Relaxed crystal structures

CuAlOSe (P4/nmm), relaxed in r2SCAN:
{"group": "P4/nmm", "origin": 2, "cell": {"a": 3.521, "c": 8.746}, "sites": [["Cu", "2a", 0.75, 0.25, 0], ["Al", "2c", 0.25, 0.25, 0.4087], ["O", "2b", 0.75, 0.25, 0.5], ["Se", "2c", 0.25, 0.25, 0.7985]]}

Cu2ZrAl (Fm-3m), relaxed in PBEsol:
{"group": "Fm-3m", "cell": {"a": 6.172}, "sites": [["Cu", "8c", 0.25, 0.25, 0.25], ["Zr", "4a", 0, 0, 0], ["Al", "4b", 0.5, 0.5, 0.5]]}

Cu2ZrAl (P4/mmm), relaxed in r2SCAN:
{"group": "P4/mmm", "cell": {"a": 2.989, "c": 6.702}, "sites": [["Zr", "1a", 0, 0, 0], ["Al", "1b", 0, 0, 0.5], ["Cu", "2h", 0.5, 0.5, 0.288]]}

MgZnAl2 (Cmcm), relaxed in r2SCAN:
{"group": "Cmcm", "cell": {"a": 4.022, "b": 9.297, "c": 7.46}, "sites": [["Mg", "4c", 0, 0.0648, 0.25], ["Zn", "4c", 0, 0.7759, 0.25], ["Al", "8f", 0, 0.3586, 0.0532]]}
